Relaxed point defects in Ge (P63/mmc)

Each is one defect in a periodic cell, named by the atoms that it adds and removes. Nearby atoms may have rearranged, and its site needn't be the most stable one. Unless it was free, the lattice is the bulk crystal's, which may come from another functional.

Se in place of one Ge atom (Ge55Se), relaxed in r2SCAN:
56
Lattice="-8.0077 -6.9348 0 -10.0096 3.4674 0 0 0 -13.143" pbc="T T T"
Ge -3.999 0.04 -11.963
Se -8.004 -6.928 -11.923
Ge -14 -3.47 -11.926
Ge -5.974 -3.482 -11.929
Ge -10.073 -3.399 -11.949
Ge -7.962 -0.081 -11.929
Ge -12.037 0.024 -11.942
Ge -12.009 -4.596 -11.101
Ge -8.055 -4.397 -11.08
Ge -14.012 -1.163 -11.089
Ge -5.934 -1.193 -11.098
Ge -10.03 -1.097 -11.114
Ge -7.879 2.174 -11.077
Ge -2.152 -1.201 -11.042
Ge -12.022 -4.611 -8.638
Ge -8.031 -4.577 -8.638
Ge -6.015 -1.151 -8.635
Ge -14.028 -1.141 -8.623
Ge -10.031 -1.14 -8.645
Ge -2.032 -1.146 -8.614
Ge -7.997 2.29 -8.64
Ge -0.002 -0.002 -7.852
Ge -14.029 -3.477 -7.82
Ge -10.04 -3.467 -7.82
Ge -6.024 -3.473 -7.809
Ge -12.026 -0.009 -7.808
Ge -8.029 -0.023 -7.819
Ge -4.032 0.004 -7.807
Ge -17.996 -3.469 -5.378
Ge -13.998 -3.46 -5.364
Ge -9.998 -3.456 -5.365
Ge -5.988 -3.462 -5.359
Ge -11.993 0.008 -5.356
Ge -7.987 0 -5.361
Ge -3.99 0.008 -5.355
Ge -9.986 -5.792 -4.553
Ge -16.006 -2.328 -4.543
Ge -12.006 -2.322 -4.541
Ge -7.998 -2.328 -4.54
Ge -3.989 -2.321 -4.542
Ge -9.989 1.143 -4.53
Ge -5.994 1.147 -4.537
Ge -10.029 -5.77 -2.074
Ge -15.997 -2.312 -2.065
Ge -12.021 -2.311 -2.068
Ge -8.013 -2.319 -2.064
Ge -4.017 -2.318 -2.071
Ge -6.01 1.153 -2.064
Ge -10.009 1.125 -2.045
Ge -8.008 -6.925 -1.346
Ge -4.002 0.009 -1.258
Ge -14.005 -3.464 -1.231
Ge -6.007 -3.457 -1.236
Ge -10.016 -3.446 -1.246
Ge -12.027 0.015 -1.242
Ge -7.989 -0.003 -1.228

Se in place of one Ge atom (Ge55Se, charge +1, atomic moments summing to 0.5 μB), relaxed in r2SCAN:
56
Lattice="-8.0077 -6.9348 0 -10.0096 3.4674 0 0 0 -13.143" pbc="T T T"
Ge -10.125 -3.36 -11.958
Ge -5.871 -3.395 -11.984
Ge -9.987 3.316 -11.956
Ge -14.003 -3.457 -11.928
Ge -12.041 0.026 -11.924
Ge -7.998 0.002 -11.925
Ge -3.999 0.008 -11.943
Ge -12.026 -4.621 -11.087
Se -8.002 -4.6 -11.102
Ge -14 -1.16 -11.06
Ge -10.016 -1.082 -11.079
Ge -5.999 -1.131 -11.076
Ge -2.027 -1.137 -11.078
Ge -7.953 2.311 -11.069
Ge -12.026 -4.598 -8.618
Ge -14.012 -1.132 -8.601
Ge -10.009 -1.112 -8.618
Ge -6.004 -1.124 -8.613
Ge -2.016 -1.132 -8.614
Ge -7.995 2.332 -8.606
Ge -8.013 -4.596 -8.473
Ge -14.024 -3.456 -7.783
Ge -10.052 -3.438 -7.799
Ge -5.987 -3.441 -7.786
Ge -12.017 0.01 -7.793
Ge -8.011 0.005 -7.793
Ge -4.01 0.011 -7.79
Ge -10.018 3.439 -7.798
Ge -18.005 -3.463 -5.337
Ge -13.999 -3.457 -5.335
Ge -9.997 -3.457 -5.339
Ge -5.993 -3.458 -5.329
Ge -11.998 0.007 -5.343
Ge -7.991 0.012 -5.342
Ge -3.995 0.014 -5.339
Ge -10.003 -5.79 -4.526
Ge -16.009 -2.324 -4.527
Ge -12.005 -2.316 -4.522
Ge -8.002 -2.317 -4.529
Ge -3.987 -2.317 -4.53
Ge -10 1.137 -4.526
Ge -6 1.149 -4.521
Ge -16.011 -2.323 -2.055
Ge -8.015 -2.301 -2.056
Ge -3.997 -2.314 -2.061
Ge -6.01 1.157 -2.05
Ge -10.018 -5.784 -2.048
Ge -12.019 -2.309 -2.045
Ge -10.014 1.142 -2.047
Ge -10.006 -3.455 -1.251
Ge -6.007 -3.458 -1.275
Ge -8.005 -6.925 -1.249
Ge -14.007 -3.457 -1.227
Ge -12.013 0.012 -1.225
Ge -8.003 0.018 -1.225
Ge -4.009 0.007 -1.24

Se in place of one Ge atom (Ge111Se, charge +2), relaxed in r2SCAN:
112
Lattice="0 -13.8697 0 -14.0134 3.4674 0 -6.0057 -3.4674 -13.143" pbc="T T T"
Ge -8.057 -13.858 -11.953
Ge -15.996 -13.833 -11.954
Ge -17.982 -10.399 -11.952
Ge -7.986 -6.966 -11.951
Ge -18.027 -3.502 -11.952
Ge -10.033 -3.424 -11.952
Ge -12.037 -13.847 -11.933
Ge -14.007 -10.386 -11.926
Ge -10.006 -10.395 -11.932
Ge -6.005 -10.409 -11.934
Ge -16.019 -6.934 -11.931
Ge -12.013 -6.931 -11.931
Ge -14.004 -3.464 -11.928
Se -6.004 -3.464 -11.942
Ge -10.038 -15.003 -11.09
Ge -6.014 -14.885 -11.058
Ge -15.998 -11.545 -11.09
Ge -12.008 -11.54 -11.101
Ge -7.999 -11.547 -11.094
Ge -18.022 -8.087 -11.094
Ge -14.012 -8.078 -11.099
Ge -10.009 -8.078 -11.096
Ge -5.997 -8.106 -11.086
Ge -8.113 -4.675 -11.064
Ge -15.998 -4.62 -11.095
Ge -11.999 -4.629 -11.094
Ge -17.899 -1.219 -11.062
Ge -14.017 -1.16 -11.094
Ge -6.01 -15.018 -8.588
Ge -16.012 -11.55 -8.621
Ge -12.01 -11.55 -8.63
Ge -8.007 -11.547 -8.623
Ge -4.003 -11.547 -8.623
Ge -14.01 -8.082 -8.629
Ge -10.012 -8.085 -8.627
Ge -6.007 -8.093 -8.617
Ge -16.01 -4.619 -8.625
Ge -12.012 -4.624 -8.623
Ge -8.009 -4.615 -8.592
Ge -4.006 -4.619 -8.589
Ge -14.011 -1.153 -8.624
Ge -10.018 -1.145 -8.622
Ge -8.031 -13.852 -7.801
Ge -4 -13.853 -7.801
Ge -14.016 -10.39 -7.811
Ge -10.019 -10.393 -7.805
Ge -6.013 -10.4 -7.797
Ge -16.018 -6.928 -7.806
Ge -12.016 -6.931 -7.799
Ge -8.016 -6.939 -7.804
Ge -4.009 -6.944 -7.802
Ge -14.019 -3.46 -7.805
Ge -10.031 -3.451 -7.803
Ge -6.013 -3.46 -7.791
Ge -16.01 0.015 -7.803
Ge -12.025 0.015 -7.804
Ge -8.004 -13.867 -5.352
Ge -14.008 -10.398 -5.362
Ge -10.003 -10.4 -5.355
Ge -6 -10.398 -5.351
Ge -16.008 -6.93 -5.357
Ge -12.004 -6.932 -5.351
Ge -8.002 -6.931 -5.355
Ge -3.996 -6.934 -5.352
Ge -14.004 -3.467 -5.359
Ge -10.001 -3.465 -5.353
Ge -16.01 -0.002 -5.351
Ge -12.003 0.002 -5.354
Ge -4.003 -13.867 -5.349
Ge -6 -3.467 -5.337
Ge -10.012 -12.708 -4.535
Ge -6.011 -12.706 -4.537
Ge -16.014 -9.243 -4.54
Ge -12.017 -9.245 -4.536
Ge -8.01 -9.241 -4.538
Ge -4.003 -9.244 -4.536
Ge -14.013 -5.776 -4.54
Ge -10.01 -5.775 -4.537
Ge -6.006 -5.78 -4.533
Ge -16.012 -2.312 -4.54
Ge -12.013 -2.308 -4.54
Ge -8.011 -2.305 -4.532
Ge -4.001 -2.306 -4.537
Ge -14.012 1.166 -4.542
Ge -6.022 -12.704 -2.064
Ge -2.048 -12.684 -2.056
Ge -11.969 -9.219 -2.05
Ge -7.997 -9.232 -2.066
Ge -4.018 -9.233 -2.063
Ge -14.014 -5.763 -2.068
Ge -9.996 -5.77 -2.065
Ge -6.008 -5.776 -2.058
Ge -2.004 -5.789 -2.069
Ge -12.007 -2.322 -2.068
Ge -8.007 -2.312 -2.058
Ge -4.017 -2.313 -2.064
Ge -14.013 1.105 -2.054
Ge -9.997 1.151 -2.062
Ge -14.013 -10.402 -1.393
Ge -9.984 -10.408 -1.251
Ge -2.002 -10.373 -1.252
Ge -12.006 -6.907 -1.251
Ge -11.987 -0.012 -1.251
Ge -4.025 -0.003 -1.251
Ge -6.005 -10.396 -1.237
Ge -8.003 -6.929 -1.23
Ge -4.004 -6.927 -1.235
Ge -14.009 -3.457 -1.237
Ge -10.004 -3.464 -1.235
Ge -6.007 -3.468 -1.234
Ge -2.02 -3.478 -1.25
Ge -8 -0.005 -1.231

Se in place of one Ge atom (Ge55Se, charge +2), relaxed in HSE06:
56
Lattice="-8.0077 -6.9348 0 -10.0096 3.4674 0 0 0 -13.143" pbc="T T T"
Ge -10.067 -3.482 -11.952
Ge -5.981 -3.461 -11.951
Ge -11.978 -0.037 -11.953
Ge -4.026 0.021 -11.953
Ge -14.005 -3.424 -11.949
Ge -8.013 -0.037 -11.949
Se -10.008 3.464 -11.928
Ge -12.043 -4.617 -11.071
Ge -8.016 -4.487 -11.055
Ge -9.989 -1.169 -11.071
Ge -2.09 -1.204 -11.056
Ge -14.004 -1.121 -11.07
Ge -5.995 -1.147 -11.072
Ge -7.906 2.264 -11.049
Ge -12.026 -4.597 -8.607
Ge -8.015 -4.604 -8.583
Ge -14.016 -1.123 -8.606
Ge -10.009 -1.137 -8.608
Ge -6.009 -1.131 -8.604
Ge -2.001 -1.128 -8.583
Ge -8.017 2.338 -8.577
Ge -8.019 -6.93 -7.786
Ge -10.033 -3.464 -7.796
Ge -6.012 -3.46 -7.792
Ge -14.023 -3.448 -7.791
Ge -12.014 -0.003 -7.796
Ge -8.019 -0.004 -7.792
Ge -4.02 0.012 -7.795
Ge -14.01 -3.468 -5.337
Ge -10.002 -3.471 -5.341
Ge -6.005 -3.466 -5.337
Ge -12.003 0 -5.342
Ge -7.996 0 -5.338
Ge -3.994 -0.007 -5.34
Ge -10.002 3.465 -5.331
Ge -10.007 -5.802 -4.534
Ge -16.019 -2.331 -4.53
Ge -12.01 -2.333 -4.54
Ge -8.012 -2.331 -4.535
Ge -4.003 -2.336 -4.535
Ge -10.007 1.134 -4.532
Ge -6.001 1.136 -4.535
Ge -10.05 -5.76 -2.054
Ge -12.014 -2.319 -2.071
Ge -8.011 -2.315 -2.066
Ge -4.002 -2.319 -2.066
Ge -10.008 1.102 -2.054
Ge -6.006 1.153 -2.066
Ge -15.98 -2.292 -2.05
Ge -8.006 -6.93 -1.372
Ge -13.997 -3.466 -1.247
Ge -10.008 -3.442 -1.248
Ge -6.005 -3.439 -1.248
Ge -12.019 -0.001 -1.249
Ge -7.986 0.002 -1.246
Ge -4.012 -0.001 -1.25

Se in place of one Ge atom (Ge55Se, charge +1, atomic moments summing to 0.5 μB), relaxed in HSE06:
56
Lattice="-8.0077 -6.9348 0 -10.0096 3.4674 0 0 0 -13.143" pbc="T T T"
Ge -4.018 0.031 -11.951
Ge -5.981 -3.472 -11.934
Ge -14.007 -3.447 -11.929
Ge -10.078 -3.439 -11.941
Ge -7.989 -0.06 -11.931
Ge -12.015 -0.005 -11.94
Se -0.007 0.001 -11.914
Ge -12.033 -4.607 -11.081
Ge -8.042 -4.441 -11.064
Ge -5.969 -1.173 -11.082
Ge -14.014 -1.142 -11.076
Ge -10.016 -1.132 -11.09
Ge -7.9 2.219 -11.062
Ge -2.135 -1.204 -11.046
Ge -12.028 -4.605 -8.618
Ge -8.026 -4.594 -8.607
Ge -14.028 -1.134 -8.611
Ge -10.025 -1.14 -8.624
Ge -6.018 -1.141 -8.616
Ge -2.022 -1.139 -8.595
Ge -8.013 2.315 -8.608
Ge -14.031 -3.464 -7.801
Ge -10.039 -3.467 -7.803
Ge -6.023 -3.467 -7.796
Ge -12.027 -0.008 -7.798
Ge -8.031 -0.013 -7.803
Ge -4.032 0.007 -7.796
Ge -0.013 0 -7.815
Ge -10.004 3.464 -5.35
Ge -14.012 -3.467 -5.346
Ge -10.007 -3.467 -5.348
Ge -6.005 -3.467 -5.343
Ge -12.005 0.001 -5.345
Ge -7.998 -0.001 -5.346
Ge -4 -0.002 -5.343
Ge -10.006 -5.799 -4.536
Ge -16.02 -2.331 -4.531
Ge -12.016 -2.33 -4.534
Ge -8.013 -2.33 -4.532
Ge -4.005 -2.332 -4.535
Ge -10.006 1.136 -4.528
Ge -6.005 1.139 -4.53
Ge -10.039 -5.764 -2.058
Ge -15.995 -2.301 -2.052
Ge -12.022 -2.314 -2.062
Ge -8.017 -2.315 -2.06
Ge -4.013 -2.319 -2.065
Ge -6.009 1.154 -2.059
Ge -10.01 1.115 -2.047
Ge -8.01 -6.929 -1.343
Ge -14.007 -3.463 -1.232
Ge -10.016 -3.443 -1.24
Ge -6.011 -3.447 -1.237
Ge -12.025 0.009 -1.241
Ge -7.99 0.002 -1.231
Ge -4.008 0.003 -1.249
